Relaxed structures from a DFT study of an As dangling bond (backed by one As, one Ga and one In) near the interface of Al2O3 on As-terminated In0.5Ga0.5As(001)

They can include metastable forms and reference structures, such as a clean host or a free molecule. Learned potentials proposed many of the starting structures, and made any amorphous part.

A reaction's end (Al58As56Ga24H6In24O82), relaxed in r2SCAN:
250
Lattice="11.849 0 0 0 11.7451 0 -0.5169 -0.4714 31.2563" pbc="T T T"
As 0.94 0.733 0.227
As 7.942 2.078 0.234
As 4.13 4.686 0.188
As 8.121 7.722 0.253
As 10.641 4.801 0.381
H 5.237 5.709 0.395
As 0.658 6.473 0.474
As 3.48 9.344 0.628
As 9.606 9.683 0.634
In 11.801 2.738 1.567
In 5.801 8.699 1.551
Ga 2.656 11.451 1.603
Ga 8.526 -0.013 1.735
In 5.721 2.918 1.678
Ga 9.008 5.909 1.848
Ga 2.617 5.687 1.888
In 11.695 8.579 1.875
As 4.116 1.275 3.014
As 10.088 1.356 3.11
As 7.39 4.388 3.111
As 4.189 7.158 3.169
As 7.266 10.145 3.207
As 1.424 4.088 3.297
As 1.4 10.1 3.296
As 10.143 7.25 3.507
Ga 8.693 2.796 4.574
In 5.667 11.63 4.639
Ga 2.855 2.689 4.673
In 5.716 5.686 4.688
Ga 2.816 8.602 4.666
In 11.591 11.58 4.665
In 11.725 5.611 4.777
Ga 8.661 8.713 4.766
As 1.435 1.247 6.124
As 7.337 1.318 6.082
As 4.142 10.105 6.136
As 4.184 4.157 6.165
As 10.035 4.184 6.157
As 1.473 7.139 6.166
As 7.299 7.182 6.162
As 10.055 10.133 6.206
In 11.686 2.725 7.593
Ga 2.809 5.648 7.602
Ga 8.685 5.699 7.601
In 11.685 8.603 7.617
In 5.731 8.654 7.644
Ga 2.777 11.532 7.618
Ga 8.683 11.608 7.603
In 5.778 2.721 7.651
As 4.165 1.236 9.099
As 10.079 1.275 9.069
As 1.426 4.205 9.067
As 7.35 4.232 9.102
As 4.154 7.116 9.069
As 10.065 7.139 9.084
As 1.436 10.064 9.1
As 7.352 10.126 9.088
Ga 2.793 2.73 10.521
Ga 8.74 2.755 10.525
In 11.639 5.629 10.548
Ga 2.795 8.552 10.543
Ga 8.714 8.644 10.547
In 11.673 11.544 10.538
In 5.723 5.676 10.581
In 5.773 11.547 10.614
As 1.408 1.298 11.988
As 7.394 1.333 12.03
As 4.141 4.162 12.04
As 1.387 7.095 11.998
As 7.344 7.154 12.006
As 4.213 9.969 12.005
As 10.098 10.097 12.035
As 10.101 4.125 12.061
Ga 2.815 11.505 13.303
Ga 8.688 5.636 13.412
Ga 8.797 -0.093 13.491
In 5.808 2.773 13.547
Ga 2.692 5.585 13.465
In -0.168 8.583 13.487
In -0.152 2.679 13.609
In 5.809 8.568 13.607
As 4.154 1.174 14.781
As 1.442 10.159 14.821
As 4.067 6.998 14.902
As 10.015 7.068 14.879
As 7.487 10.188 14.917
As 1.413 4.147 15.122
As 7.334 4.341 15.05
As 10.156 1.236 15.186
Ga 2.928 8.76 16.191
In 5.67 11.483 16.337
Ga 2.796 2.436 16.41
Ga 8.832 8.668 16.371
Ga 8.695 2.846 16.467
In 11.513 5.619 16.463
In 5.539 5.618 16.602
In -0.042 11.394 16.67
As 0.871 7.767 17.463
As 6.606 7.901 17.5
H 8.417 0.271 17.771
As 2.142 0.529 17.818
As 7.308 1.305 17.783
As 4.541 3.431 17.783
As 4.696 9.527 17.785
As 10.782 9.281 17.994
As 9.912 4.462 18.229
O 1.645 7.262 19.161
Al 2.95 3.983 19.414
H 2.078 8.077 19.457
H 2.653 9.838 19.523
O 1.311 4.615 19.644
O 9.622 -0.288 19.722
Al -0.228 3.713 19.826
O 6.831 5.925 19.819
O -0.035 1.935 19.941
Al 6.89 7.867 19.911
Al 8.585 5.726 19.954
H 2.087 9.846 20.015
Al 1.554 1.073 20.101
Al 7.447 1.752 20.211
O 6.913 9.646 20.168
O 4.548 0.381 20.305
O 3.747 5.274 20.413
O 8.748 7.499 20.39
Al 10.381 1.025 20.491
O 9.124 2.321 20.506
Al 8.333 10.663 20.516
O 2.715 2.523 20.623
Al 4.48 2.01 20.705
O 6.089 2.822 20.679
Al 1.963 6.05 20.734
Al 5.647 10.866 20.683
Al 5.396 5.794 20.841
O 7.153 0.177 20.99
O 5.42 7.561 21.08
O 1.148 -0.071 21.344
O 2.609 7.581 21.492
O 11.108 3.887 21.551
O 8.7 4.97 21.575
O 0.277 6.482 21.563
Al 9.866 8.242 21.643
O -0.311 8.949 21.877
O 9.115 9.861 21.88
Al 9.315 3.341 21.988
Al 4.129 8.345 22.047
O 4.719 10.07 22.031
O 10.494 0.738 22.266
O 1.954 4.856 22.307
O 4.382 2.721 22.449
Al 6.152 3.374 22.429
O 6.191 5.173 22.368
Al 1.056 7.872 22.446
Al 0.637 10.442 22.422
O 7.765 2.576 22.61
Al 2.68 3.314 22.648
Al 0.185 5.036 22.552
Al 7.895 5.929 22.891
O 9.276 7.175 22.971
O 1.894 9.432 23.107
Al 9.716 10.845 23.228
Al 11.41 1.877 23.296
O 1.219 2.528 23.26
O 10.069 2.998 23.643
Al 4.765 11.016 23.588
O 5.858 0.788 23.713
O 4.103 7.759 23.75
O 11.383 10.761 23.853
O 8.447 0.04 23.994
Al 7.45 1.5 23.981
O 3.506 0.557 24.101
O 1.226 7.28 24.122
O 7.083 7.092 24.209
O 6.091 3.191 24.278
O 11.437 5.17 24.26
Al 4.602 1.996 24.389
O 8.299 4.877 24.35
O 6.112 10.05 24.373
O 9.035 9.459 24.526
O 3.205 3.376 24.567
Al 8.804 7.733 24.605
Al 2.57 8.58 24.588
Al 5.4 7.219 24.796
Al 9.95 4.307 24.85
O 3.749 10.011 24.863
O -0.008 1.449 24.974
Al 7.696 10.473 24.96
Al 6.678 4.645 25.091
Al 1.528 2.47 25.151
O 5.13 5.513 25.273
Al 0.829 6.004 25.33
Al -0.129 -0.225 25.403
Al 2.999 -0.244 25.663
O 7.87 1.686 25.782
Al 3.616 4.652 25.794
O 2.51 5.95 25.946
O 9.562 6.987 25.947
Al 5.296 9.89 25.995
O 1.346 10.794 25.96
O 2.438 1.376 26.244
O 4.915 2.021 26.227
O 0.981 3.795 26.18
O 5.328 8.129 26.321
O 2.225 8.481 26.34
O 9.853 3.477 26.411
O 10.315 0.086 26.474
Al 9.496 1.696 26.58
O 7.092 10.297 26.598
Al 6.532 2.346 26.746
O 6.823 4.105 26.737
O 0.303 6.696 26.9
O 4.398 11.169 26.876
Al 10.604 7.557 27.213
O 11.135 9.266 27.253
O 3.492 3.884 27.437
Al 1.126 9.591 27.351
Al 3.486 2.067 27.513
Al 2.147 7.014 27.469
Al 1.106 3.699 27.936
Al 10.604 10.842 27.974
Al 5.207 7.649 28.051
O 9.352 1.968 28.348
Al 9.687 3.738 28.268
Al 6.754 4.866 28.328
O 3.833 6.561 28.261
Al 7.664 10.05 28.262
O 6.871 2.038 28.413
O 6.586 6.6 28.41
O 8.366 8.497 28.389
O 0.438 11.15 28.381
O 1.821 2.157 28.582
O 11.349 4.138 28.635
Al 4.73 11.251 28.642
O 8.463 4.937 28.739
O 1.687 5.315 28.692
O 1.752 8.466 28.67
O 9.03 11.145 28.705
O 10.336 6.789 28.815
O 4.691 9.192 28.771
O 4.426 1.372 28.888
Al 3.612 4.917 28.966
O 6.523 11.204 29.016
Al 8.434 6.882 29.078
Al 7.983 0.836 29.194
O 5.416 4.125 29.196
O 2.954 11.06 29.177
Al 1.532 0.487 29.338
Al -0.085 5.762 29.311
Al 3.048 9.296 29.581
Al 5.647 2.383 29.692
H 9.514 9.414 30.46

A reaction's end (Al58As56Ga24H6In24O82), relaxed in HSE06:
250
Lattice="11.849 0 0 0 11.7451 0 -0.5169 -0.4714 31.2563" pbc="T T T"
As 0.917 0.75 0.211
As 7.953 2.091 0.247
As 4.147 4.721 0.203
As 8.102 7.748 0.262
As 10.634 4.831 0.386
H 5.248 5.748 0.416
As 0.643 6.495 0.489
As 3.436 9.344 0.642
As 9.574 9.697 0.652
In 11.783 2.759 1.556
In 5.766 8.727 1.552
Ga 2.63 11.475 1.596
Ga 8.501 0.009 1.746
In 5.696 2.939 1.676
Ga 8.983 5.934 1.846
Ga 2.603 5.719 1.887
In 11.668 8.606 1.874
As 4.082 1.309 3.006
As 10.063 1.393 3.103
As 7.356 4.415 3.1
As 4.159 7.196 3.171
As 7.217 10.182 3.2
As 1.385 4.125 3.285
As 1.36 10.137 3.288
As 10.11 7.285 3.501
Ga 8.656 2.833 4.568
In 5.617 11.663 4.636
Ga 2.81 2.726 4.666
In 5.68 5.715 4.677
Ga 2.768 8.641 4.663
In 11.553 11.617 4.657
In 11.683 5.644 4.767
Ga 8.613 8.751 4.752
As 1.373 1.299 6.115
As 7.276 1.368 6.069
As 7.237 7.232 6.147
As 4.082 10.156 6.135
As 4.13 4.209 6.151
As 9.985 4.235 6.151
As 1.404 7.193 6.157
As 9.996 10.186 6.187
Ga 8.618 -0.086 7.588
In 5.715 2.773 7.634
In 11.626 2.777 7.587
Ga 2.744 5.704 7.585
Ga 8.622 5.756 7.589
In 5.665 8.7 7.632
In 11.61 8.661 7.602
Ga 2.708 11.591 7.615
As 4.089 1.311 9.087
As 10.008 1.336 9.055
As 1.349 4.276 9.053
As 7.265 4.3 9.083
As 4.073 7.181 9.056
As 9.984 7.214 9.072
As 1.336 10.137 9.087
As 7.269 10.187 9.07
In 11.585 -0.128 10.545
Ga 2.717 2.814 10.515
Ga 8.659 2.823 10.498
In 11.563 5.713 10.522
Ga 2.692 8.621 10.518
Ga 8.618 8.711 10.543
In 5.69 -0.131 10.587
In 5.631 5.734 10.563
As 1.31 1.404 11.976
As 7.29 1.418 11.997
As 10.012 4.219 12.018
As 1.289 7.174 11.992
As 7.215 7.232 11.995
As 4.099 10.058 11.958
As 9.998 10.17 12.031
As 4.059 4.243 12.053
Ga 2.724 -0.14 13.271
Ga 8.572 5.7 13.37
Ga 8.674 -0.011 13.461
Ga 2.595 5.673 13.473
In 11.573 8.653 13.486
In 5.723 2.836 13.552
In 11.614 2.824 13.585
In 5.633 8.637 13.566
As 4.058 1.252 14.784
As 9.865 7.143 14.833
As 1.321 10.287 14.77
As 7.257 10.298 14.838
As 3.908 7.122 14.94
As 7.244 4.42 15.044
As 10.044 1.375 15.102
As 1.304 4.277 15.15
Ga 8.617 8.796 16.206
Ga 2.742 8.92 16.223
In 5.529 -0.182 16.392
Ga 2.715 2.536 16.415
Ga 8.628 2.932 16.465
In 11.406 5.814 16.468
In -0.175 -0.166 16.566
In 5.438 5.708 16.562
As 0.493 8.118 17.421
As 6.491 7.958 17.504
H 8.398 0.293 17.695
As 4.557 3.475 17.711
As 2.065 0.553 17.757
As 7.289 1.329 17.778
As 4.582 9.569 17.848
As 10.403 9.577 17.772
As 9.99 4.467 18.251
H 2.208 6.47 18.265
H 0.654 7.922 18.908
H 3.037 7.587 18.977
O 2.699 6.683 19.068
Al 3.079 3.876 19.485
O 9.619 -0.218 19.745
O 1.457 4.551 19.734
O 6.925 5.896 19.824
Al -0.123 3.71 19.858
Al 6.947 7.831 19.899
O 0.026 1.931 19.982
Al 8.678 5.71 19.98
Al 1.597 1.02 20.088
Al 7.504 1.718 20.215
O 6.972 9.61 20.177
O 4.582 0.31 20.329
O 8.82 7.489 20.391
Al 10.428 1.05 20.52
O 9.164 2.338 20.529
Al 8.379 10.651 20.511
O 2.807 2.421 20.649
O 3.93 5.026 20.638
O 6.126 2.753 20.73
Al 5.698 10.813 20.69
Al 4.542 1.906 20.826
Al 5.534 5.718 20.894
Al 2.22 5.908 20.881
O 7.185 0.145 20.992
O 5.508 7.493 21.103
O 1.172 -0.15 21.293
O 0.464 6.42 21.516
O 2.735 7.534 21.495
O 11.188 3.879 21.578
O 8.791 4.966 21.607
Al 9.89 8.241 21.665
O -0.261 8.877 21.862
O 9.183 9.871 21.876
Al 9.383 3.331 22.018
Al 4.234 8.303 22.071
O 4.805 10.024 22.06
O 10.547 0.741 22.289
O 2.049 4.805 22.422
O 6.309 5.118 22.42
Al 1.155 7.84 22.395
Al 0.677 10.388 22.394
O 4.452 2.644 22.529
Al 6.223 3.321 22.472
Al 0.272 5.023 22.567
O 7.84 2.553 22.653
Al 2.767 3.261 22.74
Al 7.976 5.89 22.931
O 9.309 7.172 22.988
O 1.955 9.402 23.074
Al 9.766 10.85 23.231
Al -0.372 1.862 23.317
O 1.297 2.469 23.295
Al 4.833 10.979 23.616
O 10.15 2.994 23.665
O 5.932 0.75 23.761
O 4.17 7.731 23.771
O 11.434 10.726 23.837
O 8.507 0.026 24.025
Al 7.513 1.486 24.025
O 3.581 0.516 24.132
O 1.293 7.268 24.087
O 6.165 3.154 24.323
O -0.344 5.169 24.272
O 7.134 7.04 24.258
Al 4.672 1.95 24.438
O 8.375 4.852 24.388
O 6.168 10.011 24.401
O 9.074 9.442 24.525
O 3.268 3.328 24.614
Al 8.843 7.72 24.626
Al 2.621 8.562 24.574
Al 5.449 7.186 24.832
Al 10.027 4.288 24.879
O 3.803 9.975 24.876
O 0.043 1.404 24.985
Al 7.747 10.457 24.977
Al 6.735 4.637 25.106
Al 1.578 2.413 25.192
O 5.167 5.479 25.288
Al 0.874 6.049 25.316
Al -0.085 -0.268 25.4
Al 3.056 -0.286 25.684
O 7.932 1.668 25.816
Al 3.652 4.622 25.82
O 2.535 5.912 25.952
O 9.614 6.987 25.958
Al 5.353 9.856 26.017
O 1.393 10.757 25.953
O 1.026 3.716 26.219
O 2.498 1.324 26.275
O 4.971 1.991 26.264
O 2.255 8.443 26.322
O 9.91 3.457 26.437
O 5.375 8.101 26.352
O 10.375 0.069 26.488
Al 9.555 1.679 26.61
O 7.144 10.273 26.612
Al 6.588 2.342 26.759
O 6.866 4.101 26.755
O 0.342 6.694 26.895
O 4.448 11.123 26.895
Al 10.644 7.546 27.23
O 11.178 9.253 27.264
Al 1.168 9.56 27.343
Al 3.531 2.043 27.538
O 3.538 3.862 27.46
Al 2.184 6.99 27.473
Al 1.147 3.671 27.963
Al 10.66 10.829 27.988
Al 5.241 7.626 28.081
Al 9.728 3.723 28.295
O 3.867 6.536 28.267
Al 7.718 10.034 28.275
O 6.924 2.027 28.424
O 9.402 1.953 28.373
Al 6.791 4.85 28.351
O 6.62 6.582 28.439
O 8.412 8.48 28.405
O 0.498 11.122 28.383
O 1.877 2.136 28.606
O -0.458 4.113 28.666
O 1.716 5.298 28.703
O 1.807 8.451 28.657
O 9.081 11.133 28.712
Al 4.779 11.229 28.659
O 8.5 4.926 28.752
O 10.375 6.768 28.821
O 4.73 9.167 28.806
O 4.479 1.347 28.905
Al 3.646 4.899 28.981
O 6.574 11.184 29.028
Al 8.469 6.869 29.095
Al 8.027 0.821 29.208
O 5.457 4.104 29.22
O 3.006 11.05 29.201
Al 1.576 0.467 29.349
Al -0.054 5.739 29.332
Al 3.08 9.285 29.593
Al 5.698 2.362 29.696
H 9.469 9.449 30.48

A reaction's end (Al58As56Ga24H6In24O82), relaxed in HSE06:
250
Lattice="11.849 0 0 0 11.7451 0 -0.5169 -0.4714 31.2563" pbc="T T T"
As 0.939 0.733 0.226
As 7.951 2.084 0.232
As 4.148 4.696 0.185
As 8.123 7.728 0.265
As 10.648 4.799 0.374
H 5.25 5.724 0.393
As 0.651 6.471 0.469
As 3.473 9.329 0.63
As 9.603 9.676 0.641
In 5.801 8.707 1.545
In 11.806 2.74 1.562
Ga 2.663 11.452 1.596
Ga 8.529 -0.011 1.733
In 5.72 2.917 1.669
Ga 9.011 5.903 1.844
Ga 2.62 5.694 1.875
In 11.697 8.577 1.868
As 4.125 1.276 3.009
As 10.096 1.358 3.103
As 7.388 4.381 3.102
As 4.197 7.162 3.158
As 7.264 10.148 3.2
As 1.423 4.095 3.287
As 1.399 10.1 3.285
As 10.151 7.248 3.499
Ga 8.696 2.795 4.571
In 5.67 11.63 4.636
Ga 2.855 2.691 4.666
In 5.72 5.687 4.677
Ga 2.817 8.603 4.659
In 11.596 11.578 4.657
In 11.729 5.614 4.772
Ga 8.664 8.712 4.758
As 1.432 1.248 6.117
As 7.336 1.319 6.079
As 4.147 10.107 6.132
As 4.19 4.161 6.156
As 10.043 4.186 6.152
As 1.471 7.142 6.162
As 7.298 7.181 6.155
As 10.062 10.133 6.199
In 5.779 2.725 7.644
In 11.688 2.727 7.589
Ga 2.811 5.65 7.599
Ga 8.689 5.701 7.598
In 11.687 8.607 7.613
In 5.733 8.654 7.637
Ga 2.779 11.536 7.615
Ga 8.686 11.608 7.6
As 4.171 1.241 9.096
As 10.086 1.276 9.067
As 1.424 4.206 9.064
As 7.347 4.234 9.099
As 4.161 7.12 9.066
As 10.072 7.143 9.081
As 1.433 10.067 9.097
As 7.35 10.125 9.084
Ga 2.795 2.733 10.522
Ga 8.741 2.756 10.524
In 11.643 5.633 10.545
Ga 2.798 8.557 10.543
Ga 8.718 8.646 10.547
In -0.174 11.546 10.538
In 5.725 5.678 10.577
In 5.776 11.549 10.608
As 1.406 1.301 11.989
As 7.391 1.332 12.029
As 4.148 4.168 12.041
As 1.387 7.098 11.998
As 7.341 7.157 12.005
As 4.221 9.975 12.004
As 10.105 10.099 12.036
As 10.107 4.13 12.058
Ga 2.82 11.51 13.305
Ga 8.688 5.638 13.411
Ga 8.798 -0.092 13.493
In 5.81 2.773 13.546
Ga 2.696 5.59 13.468
In -0.164 8.584 13.487
In -0.152 2.684 13.608
In 5.812 8.572 13.605
As 4.158 1.183 14.787
As 1.445 10.158 14.821
As 4.076 7.008 14.905
As 10.021 7.071 14.878
As 7.481 10.189 14.921
As 1.406 4.154 15.122
As 7.331 4.342 15.05
As 10.161 1.24 15.186
Ga 2.934 8.766 16.198
In 5.672 11.492 16.338
Ga 2.792 2.45 16.413
Ga 8.838 8.671 16.367
Ga 8.699 2.852 16.472
In 11.514 5.629 16.466
In 5.54 5.622 16.599
In -0.031 11.399 16.658
As 0.866 7.775 17.471
As 6.603 7.906 17.499
H 8.426 0.275 17.773
As 2.153 0.524 17.813
As 7.313 1.305 17.784
As 4.551 3.435 17.783
As 4.713 9.533 17.783
As 10.786 9.294 17.979
As 9.922 4.463 18.233
O 1.612 7.272 19.162
Al 2.957 3.976 19.423
H 2.039 8.079 19.477
H 2.668 9.819 19.509
O 9.615 -0.283 19.729
O 1.319 4.607 19.654
Al -0.221 3.707 19.835
O 6.835 5.93 19.827
O -0.035 1.929 19.943
Al 6.889 7.867 19.913
Al 8.588 5.73 19.961
H 2.101 9.865 19.999
Al 1.551 1.059 20.099
Al 7.448 1.747 20.213
O 6.915 9.644 20.177
O 4.547 0.372 20.312
O 3.752 5.273 20.417
O 8.751 7.501 20.393
Al 10.379 1.025 20.498
O 9.123 2.32 20.51
Al 8.33 10.666 20.52
O 2.722 2.513 20.631
Al 4.483 1.997 20.716
O 6.088 2.811 20.686
Al 1.967 6.04 20.744
Al 5.646 10.86 20.686
Al 5.4 5.794 20.844
O 7.148 0.173 20.988
O 5.419 7.558 21.085
O 1.13 -0.092 21.333
O 2.609 7.58 21.49
O 11.115 3.878 21.558
O 8.707 4.968 21.579
O 0.289 6.466 21.574
Al 9.849 8.246 21.654
O -0.323 8.93 21.888
O 9.115 9.869 21.883
Al 9.317 3.337 21.992
Al 4.126 8.343 22.049
O 4.719 10.066 22.037
O 10.494 0.742 22.272
O 1.966 4.847 22.311
Al 6.154 3.365 22.432
O 6.196 5.165 22.368
Al 1.054 7.862 22.448
Al 0.619 10.429 22.419
O 4.386 2.714 22.455
O 7.766 2.572 22.615
Al 2.686 3.305 22.646
Al 0.199 5.02 22.56
Al 7.895 5.916 22.895
O 9.249 7.179 22.974
O 1.881 9.425 23.105
Al 9.706 10.843 23.238
Al 11.415 1.881 23.291
O 1.222 2.533 23.258
O 10.073 2.998 23.643
Al 4.762 11.014 23.595
O 5.859 0.786 23.725
O 4.098 7.761 23.751
O 11.373 10.758 23.855
O 8.44 0.038 24.005
Al 7.447 1.503 23.989
O 3.512 0.554 24.106
O 1.228 7.275 24.122
O 7.071 7.063 24.232
O 6.097 3.19 24.282
O 11.443 5.165 24.267
Al 4.604 1.993 24.396
O 8.305 4.873 24.353
O 6.101 10.048 24.381
O 9.012 9.455 24.521
O 3.207 3.369 24.566
Al 8.787 7.729 24.61
Al 2.562 8.579 24.585
Al 5.384 7.21 24.802
Al 9.954 4.3 24.851
O 3.74 10.008 24.865
O 0.006 1.444 24.961
Al 7.682 10.472 24.961
Al 1.535 2.466 25.148
Al 6.673 4.658 25.083
O 5.113 5.505 25.269
Al 0.826 6.013 25.334
Al -0.126 -0.222 25.4
Al 2.999 -0.246 25.665
O 7.87 1.691 25.786
Al 3.601 4.645 25.796
O 9.564 7.007 25.948
O 2.504 5.949 25.951
Al 5.287 9.883 25.999
O 1.345 10.796 25.961
O 2.443 1.373 26.244
O 4.915 2.028 26.23
O 0.994 3.785 26.181
O 5.317 8.123 26.324
O 2.21 8.479 26.333
O 9.854 3.476 26.412
O 10.328 0.103 26.478
Al 9.49 1.702 26.588
O 7.083 10.286 26.597
Al 6.531 2.363 26.739
O 6.819 4.12 26.731
O 0.3 6.699 26.907
O 4.395 11.165 26.874
Al 10.602 7.564 27.217
O 11.134 9.273 27.258
O 3.486 3.883 27.44
Al 1.123 9.592 27.35
Al 3.484 2.066 27.513
Al 2.146 7.02 27.467
Al 1.116 3.697 27.935
Al 10.61 10.851 27.973
Al 5.203 7.647 28.055
Al 9.687 3.742 28.272
Al 6.753 4.871 28.326
O 3.828 6.562 28.264
Al 7.663 10.052 28.259
O 6.872 2.045 28.403
O 9.349 1.975 28.351
O 6.581 6.603 28.418
O 8.36 8.502 28.402
O 0.443 11.148 28.384
O 1.826 2.153 28.582
O 11.353 4.137 28.627
Al 4.732 11.254 28.637
O 8.46 4.942 28.735
O 1.687 5.31 28.696
O 1.761 8.473 28.663
O 9.029 11.151 28.691
O 10.332 6.789 28.813
O 4.695 9.192 28.772
O 4.43 1.372 28.885
Al 3.608 4.918 28.964
O 6.525 11.209 29.01
Al 8.43 6.887 29.083
Al 7.978 0.839 29.186
O 5.418 4.125 29.191
O 2.964 11.063 29.184
Al 1.538 0.485 29.34
Al -0.087 5.76 29.301
Al 3.054 9.298 29.58
Al 5.651 2.384 29.68
H 9.497 9.416 30.466
